Relaxed structures from a DFT study of gaseous ZnS; name: zinc monosulfide

They can include metastable forms and fragments. An ion may have rearranged or come apart. Learned potentials proposed many of the starting structures.

The neutral form of ZnS (1 S and 1 Zn atoms, singlet), relaxed in ωB97X-D3(BJ):
2
pbc="F F F"
Zn 0.834 -0.18 -0.567
S -0.834 0.18 0.567

The cation of ZnS (1 S and 1 Zn atoms, charge +1, doublet), relaxed in ωB97X-D3(BJ):
2
pbc="F F F"
Zn 0.877 -0.16 -0.594
S -0.877 0.16 0.594

The anion of ZnS (1 S and 1 Zn atoms, charge -1, doublet), relaxed in ωB97X-D3(BJ):
2
pbc="F F F"
Zn 0.87 -0.159 -0.589
S -0.87 0.159 0.589
